Relaxed structures from a DFT study of SiHOC(CH3)(CHC(CH3)(O)) adsorbed on Rh(211)

They can include metastable forms and reference structures, such as a clean host or a free molecule. Learned potentials proposed many of the starting structures, and made any amorphous part.

A slab (C5H8O2Rh72Si), relaxed in rev-vdW-DF2 with the first 36 atoms held:
88
Lattice="10.4379 0 0 -2.0876 10.227 0 0 0 25" pbc="T T F"
Rh 9.394 0.852 6
Rh 7.307 2.557 6
Rh 5.219 4.261 6
Rh 3.131 5.966 6
Rh 1.044 7.67 6
Rh -1.044 9.375 6
Rh 3.479 0 6.778
Rh 1.392 1.704 6.778
Rh -0.696 3.409 6.778
Rh 7.654 5.114 6.778
Rh 5.567 6.818 6.778
Rh 3.479 8.523 6.778
Rh 5.915 0.852 7.556
Rh 3.827 2.557 7.556
Rh 1.74 4.261 7.556
Rh -0.348 5.966 7.556
Rh 8.002 7.67 7.556
Rh 5.915 9.375 7.556
Rh 0 0 8.334
Rh 8.35 1.704 8.334
Rh 6.263 3.409 8.334
Rh 4.175 5.114 8.334
Rh 2.088 6.818 8.334
Rh 0 8.523 8.334
Rh 2.436 0.852 9.112
Rh 0.348 2.557 9.112
Rh 8.698 4.261 9.112
Rh 6.611 5.966 9.112
Rh 4.523 7.67 9.112
Rh 2.436 9.375 9.112
Rh 6.959 0 9.89
Rh 4.871 1.704 9.89
Rh 2.783 3.409 9.89
Rh 0.696 5.114 9.89
Rh -1.392 6.818 9.89
Rh 6.959 8.523 9.89
Rh 9.377 0.83 10.644
Rh 7.299 2.541 10.637
Rh 5.198 4.261 10.62
Rh -1.047 9.362 10.648
Rh 3.117 5.953 10.651
Rh 1.036 7.652 10.655
Rh 1.372 1.678 11.394
Rh 9.716 3.389 11.404
Rh 7.628 5.1 11.427
Rh 5.561 6.783 11.444
Rh 3.476 8.496 11.409
Rh 1.388 10.211 11.398
Rh 5.928 0.841 12.183
Rh 3.827 2.555 12.17
Rh 1.735 4.265 12.173
Rh -0.372 5.985 12.204
Rh 7.994 7.671 12.181
Rh 5.938 9.357 12.242
Rh 8.403 1.696 13.048
Rh 6.238 3.431 12.972
Rh 4.16 5.112 13.011
Rh 2.091 6.823 13.047
Rh 0.014 8.534 13.012
Rh -2.077 10.221 13.02
Rh 2.409 0.834 13.69
Rh 0.377 2.546 13.698
Rh 8.723 4.233 13.711
Rh 4.503 7.663 13.712
Rh 2.438 9.36 13.708
Rh 6.555 5.915 13.873
Rh 4.816 1.658 14.417
Rh 2.753 3.375 14.414
Rh 0.692 5.056 14.409
Rh -1.368 6.759 14.446
Rh 6.942 0.022 14.523
Rh 6.947 8.548 14.501
Si 7.044 2.399 14.916
H 6.133 9.693 15.561
H 4.482 3.534 15.996
C 6.763 5.933 16.126
O 8.247 7.793 16.094
O 7.181 3.551 16.232
C 6.333 4.604 16.27
C 8.132 6.465 16.317
H 5.991 6.675 16.373
C 4.934 4.306 16.679
H 4.3 5.201 16.678
H 9.134 4.802 17.251
H -0.42 6.364 17.346
C 9.03 5.887 17.38
H 4.942 3.846 17.681
H 8.585 6.076 18.375

A slab (C5H8O2Rh72Si), relaxed in rev-vdW-DF2 with the first 36 atoms held:
88
Lattice="10.4379 0 0 -2.0876 10.227 0 0 0 25" pbc="T T F"
Rh 9.394 0.852 6
Rh 7.307 2.557 6
Rh 5.219 4.261 6
Rh 3.131 5.966 6
Rh 1.044 7.67 6
Rh -1.044 9.375 6
Rh 3.479 0 6.778
Rh 1.392 1.704 6.778
Rh -0.696 3.409 6.778
Rh 7.654 5.114 6.778
Rh 5.567 6.818 6.778
Rh 3.479 8.523 6.778
Rh 5.915 0.852 7.556
Rh 3.827 2.557 7.556
Rh 1.74 4.261 7.556
Rh -0.348 5.966 7.556
Rh 8.002 7.67 7.556
Rh 5.915 9.375 7.556
Rh 0 0 8.334
Rh 8.35 1.704 8.334
Rh 6.263 3.409 8.334
Rh 4.175 5.114 8.334
Rh 2.088 6.818 8.334
Rh 0 8.523 8.334
Rh 2.436 0.852 9.112
Rh 0.348 2.557 9.112
Rh 8.698 4.261 9.112
Rh 6.611 5.966 9.112
Rh 4.523 7.67 9.112
Rh 2.436 9.375 9.112
Rh 6.959 0 9.89
Rh 4.871 1.704 9.89
Rh 2.783 3.409 9.89
Rh 0.696 5.114 9.89
Rh -1.392 6.818 9.89
Rh 6.959 8.523 9.89
Rh 9.383 0.832 10.643
Rh 7.299 2.54 10.638
Rh 5.203 4.252 10.62
Rh 3.115 5.954 10.648
Rh 1.03 7.658 10.646
Rh -1.053 9.361 10.654
Rh 1.373 1.677 11.396
Rh 9.724 3.384 11.405
Rh 7.629 5.094 11.426
Rh 5.561 6.781 11.438
Rh 3.464 8.501 11.404
Rh 1.374 10.205 11.404
Rh 5.915 0.845 12.192
Rh 3.824 2.555 12.177
Rh 1.75 4.248 12.187
Rh -0.347 5.966 12.164
Rh 7.992 7.661 12.191
Rh 5.919 9.378 12.189
Rh 8.409 1.705 13.048
Rh 6.244 3.44 12.991
Rh 4.158 5.115 12.983
Rh 2.087 6.828 13.033
Rh -0.003 8.517 13.036
Rh 8.35 10.219 13.037
Rh 2.396 0.825 13.693
Rh 0.386 2.562 13.708
Rh 8.721 4.263 13.716
Rh 4.507 7.662 13.694
Rh 2.429 9.36 13.704
Rh 6.578 5.934 13.878
Rh 4.816 1.644 14.428
Rh 0.676 5.087 14.408
Rh 9.046 6.799 14.408
Rh 6.929 8.489 14.447
Rh 2.779 3.415 14.462
Rh 4.861 10.211 14.51
Si 7.041 2.337 14.9
H 6.139 9.622 15.556
O 4.233 3.812 16.02
C 4.659 4.999 16.16
C 6.069 5.375 16.179
H 2.686 5.871 16.174
H 4.014 7.082 16.189
O 7.181 3.225 16.376
C 7.163 4.548 16.504
H 6.219 6.41 16.505
C 3.696 6.089 16.551
H 9.272 4.641 16.878
C 8.341 5.098 17.242
H 8.401 6.193 17.165
H 3.663 6.128 17.656
H 8.232 4.825 18.308

A slab (C5H8O2Rh72Si), relaxed in rev-vdW-DF2 with the first 36 atoms held:
88
Lattice="10.4379 0 0 -2.0876 10.227 0 0 0 25" pbc="T T F"
Rh 9.394 0.852 6
Rh 7.307 2.557 6
Rh 5.219 4.261 6
Rh 3.131 5.966 6
Rh 1.044 7.67 6
Rh -1.044 9.375 6
Rh 3.479 0 6.778
Rh 1.392 1.704 6.778
Rh -0.696 3.409 6.778
Rh 7.654 5.114 6.778
Rh 5.567 6.818 6.778
Rh 3.479 8.523 6.778
Rh 5.915 0.852 7.556
Rh 3.827 2.557 7.556
Rh 1.74 4.261 7.556
Rh -0.348 5.966 7.556
Rh 8.002 7.67 7.556
Rh 5.915 9.375 7.556
Rh 0 0 8.334
Rh 8.35 1.704 8.334
Rh 6.263 3.409 8.334
Rh 4.175 5.114 8.334
Rh 2.088 6.818 8.334
Rh 0 8.523 8.334
Rh 2.436 0.852 9.112
Rh 0.348 2.557 9.112
Rh 8.698 4.261 9.112
Rh 6.611 5.966 9.112
Rh 4.523 7.67 9.112
Rh 2.436 9.375 9.112
Rh 6.959 0 9.89
Rh 4.871 1.704 9.89
Rh 2.783 3.409 9.89
Rh 0.696 5.114 9.89
Rh -1.392 6.818 9.89
Rh 6.959 8.523 9.89
Rh 7.314 2.536 10.617
Rh 5.203 4.248 10.636
Rh 1.039 7.665 10.643
Rh -1.06 9.366 10.643
Rh 9.385 0.84 10.653
Rh 3.115 5.942 10.658
Rh 1.362 1.696 11.413
Rh 7.648 5.082 11.426
Rh 5.556 6.788 11.401
Rh 3.464 8.503 11.388
Rh 1.369 10.208 11.403
Rh 9.705 3.405 11.466
Rh 5.915 0.844 12.165
Rh 3.809 2.562 12.178
Rh -0.348 5.958 12.185
Rh 8.022 7.65 12.189
Rh 5.919 9.373 12.171
Rh 1.713 4.278 12.253
Rh 0.003 -0.001 13.037
Rh 8.352 1.687 13.01
Rh 6.282 3.381 12.951
Rh 2.086 6.819 13.017
Rh 0.002 8.528 13.005
Rh 4.174 5.153 13.071
Rh 2.416 0.845 13.707
Rh 0.344 2.522 13.715
Rh 6.586 5.998 13.704
Rh 4.511 7.69 13.694
Rh 2.416 9.331 13.686
Rh 8.594 4.221 13.941
Rh 4.835 1.61 14.401
Rh -1.385 6.952 14.441
Rh 6.917 8.516 14.406
Rh 4.835 10.181 14.416
Rh 2.839 3.383 14.529
Rh 0.687 5.075 14.546
Si 5.191 3.907 14.938
H 2.105 4.623 15.479
H 7.422 1.621 16.011
C 8.511 4.885 16.022
C 7.667 3.749 16.056
H 7.938 5.828 16.136
O -0.114 6.348 16.087
O 6.313 4.039 16.223
H 9.1 2.155 16.333
C -0.503 5.087 16.373
C 8.046 2.385 16.529
H 0.196 3.333 17.431
H 7.829 2.298 17.609
C 0.14 4.421 17.559
H 1.154 4.813 17.701
H -0.457 4.633 18.463

A slab (C5H8O2Rh72Si), relaxed in rev-vdW-DF2 with the first 36 atoms held:
88
Lattice="10.4379 0 0 -2.0876 10.227 0 0 0 25" pbc="T T F"
Rh 9.394 0.852 6
Rh 7.307 2.557 6
Rh 5.219 4.261 6
Rh 3.131 5.966 6
Rh 1.044 7.67 6
Rh -1.044 9.375 6
Rh 3.479 0 6.778
Rh 1.392 1.704 6.778
Rh -0.696 3.409 6.778
Rh 7.654 5.114 6.778
Rh 5.567 6.818 6.778
Rh 3.479 8.523 6.778
Rh 5.915 0.852 7.556
Rh 3.827 2.557 7.556
Rh 1.74 4.261 7.556
Rh -0.348 5.966 7.556
Rh 8.002 7.67 7.556
Rh 5.915 9.375 7.556
Rh 0 0 8.334
Rh 8.35 1.704 8.334
Rh 6.263 3.409 8.334
Rh 4.175 5.114 8.334
Rh 2.088 6.818 8.334
Rh 0 8.523 8.334
Rh 2.436 0.852 9.112
Rh 0.348 2.557 9.112
Rh 8.698 4.261 9.112
Rh 6.611 5.966 9.112
Rh 4.523 7.67 9.112
Rh 2.436 9.375 9.112
Rh 6.959 0 9.89
Rh 4.871 1.704 9.89
Rh 2.783 3.409 9.89
Rh 0.696 5.114 9.89
Rh -1.392 6.818 9.89
Rh 6.959 8.523 9.89
Rh 9.402 0.827 10.614
Rh 7.294 2.546 10.638
Rh 5.198 4.25 10.636
Rh 3.122 5.958 10.657
Rh 1.031 7.659 10.66
Rh -1.055 9.36 10.662
Rh 1.363 1.693 11.436
Rh 9.74 3.381 11.41
Rh 7.643 5.089 11.405
Rh 5.552 6.801 11.396
Rh 3.462 8.511 11.402
Rh 1.365 10.21 11.416
Rh 5.9 0.856 12.19
Rh 3.825 2.562 12.21
Rh 1.739 4.255 12.185
Rh -0.343 5.96 12.182
Rh 8.026 7.656 12.211
Rh 5.919 9.369 12.179
Rh 8.376 1.676 12.947
Rh 6.25 3.457 13.038
Rh 4.16 5.119 13.032
Rh 2.086 6.825 13.027
Rh 8.345 10.224 13.022
Rh -0.006 8.518 13.051
Rh 2.414 0.836 13.714
Rh 8.679 4.282 13.687
Rh 6.582 5.999 13.69
Rh 4.498 7.652 13.695
Rh 2.425 9.38 13.721
Rh 0.27 2.543 13.906
Rh 2.757 3.344 14.448
Rh 6.913 8.501 14.422
Rh 4.869 10.175 14.447
Rh 4.888 1.704 14.529
Rh 0.691 5.085 14.461
Rh 9.022 6.79 14.491
Si 7.215 2.273 14.896
H 4.034 2.838 15.556
O 8.392 3.171 15.81
C 9.784 2.839 15.891
H 9.505 0.707 16.183
C 0.186 3.988 16.291
O 9.146 5.965 16.34
C -0.109 5.393 16.514
H 0.648 1.323 16.73
C 10.014 1.556 16.665
H 1.114 3.658 16.772
H 0.938 7.222 16.941
H 1.883 5.752 17.331
C 0.879 6.197 17.333
H 9.608 1.674 17.687
H 0.516 6.253 18.374

A slab (C5H8O2Rh72Si), relaxed in rev-vdW-DF2 with the first 36 atoms held:
88
Lattice="10.4379 0 0 -2.0876 10.227 0 0 0 25" pbc="T T F"
Rh 9.394 0.852 6
Rh 7.307 2.557 6
Rh 5.219 4.261 6
Rh 3.131 5.966 6
Rh 1.044 7.67 6
Rh -1.044 9.375 6
Rh 3.479 0 6.778
Rh 1.392 1.704 6.778
Rh -0.696 3.409 6.778
Rh 7.654 5.114 6.778
Rh 5.567 6.818 6.778
Rh 3.479 8.523 6.778
Rh 5.915 0.852 7.556
Rh 3.827 2.557 7.556
Rh 1.74 4.261 7.556
Rh -0.348 5.966 7.556
Rh 8.002 7.67 7.556
Rh 5.915 9.375 7.556
Rh 0 0 8.334
Rh 8.35 1.704 8.334
Rh 6.263 3.409 8.334
Rh 4.175 5.114 8.334
Rh 2.088 6.818 8.334
Rh 0 8.523 8.334
Rh 2.436 0.852 9.112
Rh 0.348 2.557 9.112
Rh 8.698 4.261 9.112
Rh 6.611 5.966 9.112
Rh 4.523 7.67 9.112
Rh 2.436 9.375 9.112
Rh 6.959 0 9.89
Rh 4.871 1.704 9.89
Rh 2.783 3.409 9.89
Rh 0.696 5.114 9.89
Rh -1.392 6.818 9.89
Rh 6.959 8.523 9.89
Rh 5.228 4.243 10.622
Rh 3.118 5.956 10.639
Rh 1.021 7.656 10.644
Rh 9.383 0.841 10.65
Rh 7.303 2.549 10.652
Rh -1.058 9.362 10.657
Rh 1.371 1.683 11.4
Rh 9.722 3.398 11.411
Rh 7.629 5.107 11.444
Rh 5.565 6.789 11.425
Rh 3.458 8.497 11.395
Rh 1.366 10.204 11.393
Rh 5.916 0.855 12.167
Rh 3.82 2.552 12.169
Rh 1.732 4.263 12.179
Rh -0.346 5.971 12.228
Rh 7.995 7.64 12.224
Rh 5.924 9.373 12.163
Rh 8.359 1.712 13.043
Rh 6.262 3.389 13.003
Rh 4.204 5.088 12.957
Rh -0.011 8.509 13.038
Rh 8.349 10.225 13.031
Rh 2.081 6.862 13.053
Rh 2.412 0.801 13.69
Rh 0.344 2.554 13.708
Rh 8.706 4.238 13.705
Rh 4.495 7.725 13.69
Rh 2.423 9.396 13.698
Rh 6.501 5.948 13.98
Rh 6.914 0.016 14.404
Rh 4.825 1.661 14.409
Rh 2.772 3.323 14.42
Rh 6.918 8.572 14.419
Rh 9.003 6.776 14.492
Rh 0.747 5.133 14.562
Si 3.078 5.644 14.912
H 5.849 4.105 15.941
H 1.427 5.782 15.911
C 6.359 5.075 15.96
C 5.506 6.227 16.059
O 4.135 6.007 16.192
C 7.757 5.035 16.375
O 8.51 6.069 16.419
H 7.818 2.868 16.464
H 6.913 7.835 16.564
H 5.142 8.255 16.665
C 5.896 7.471 16.818
C 8.277 3.744 16.947
H 9.37 3.695 16.862
H 5.927 7.239 17.9
H 8.008 3.716 18.019
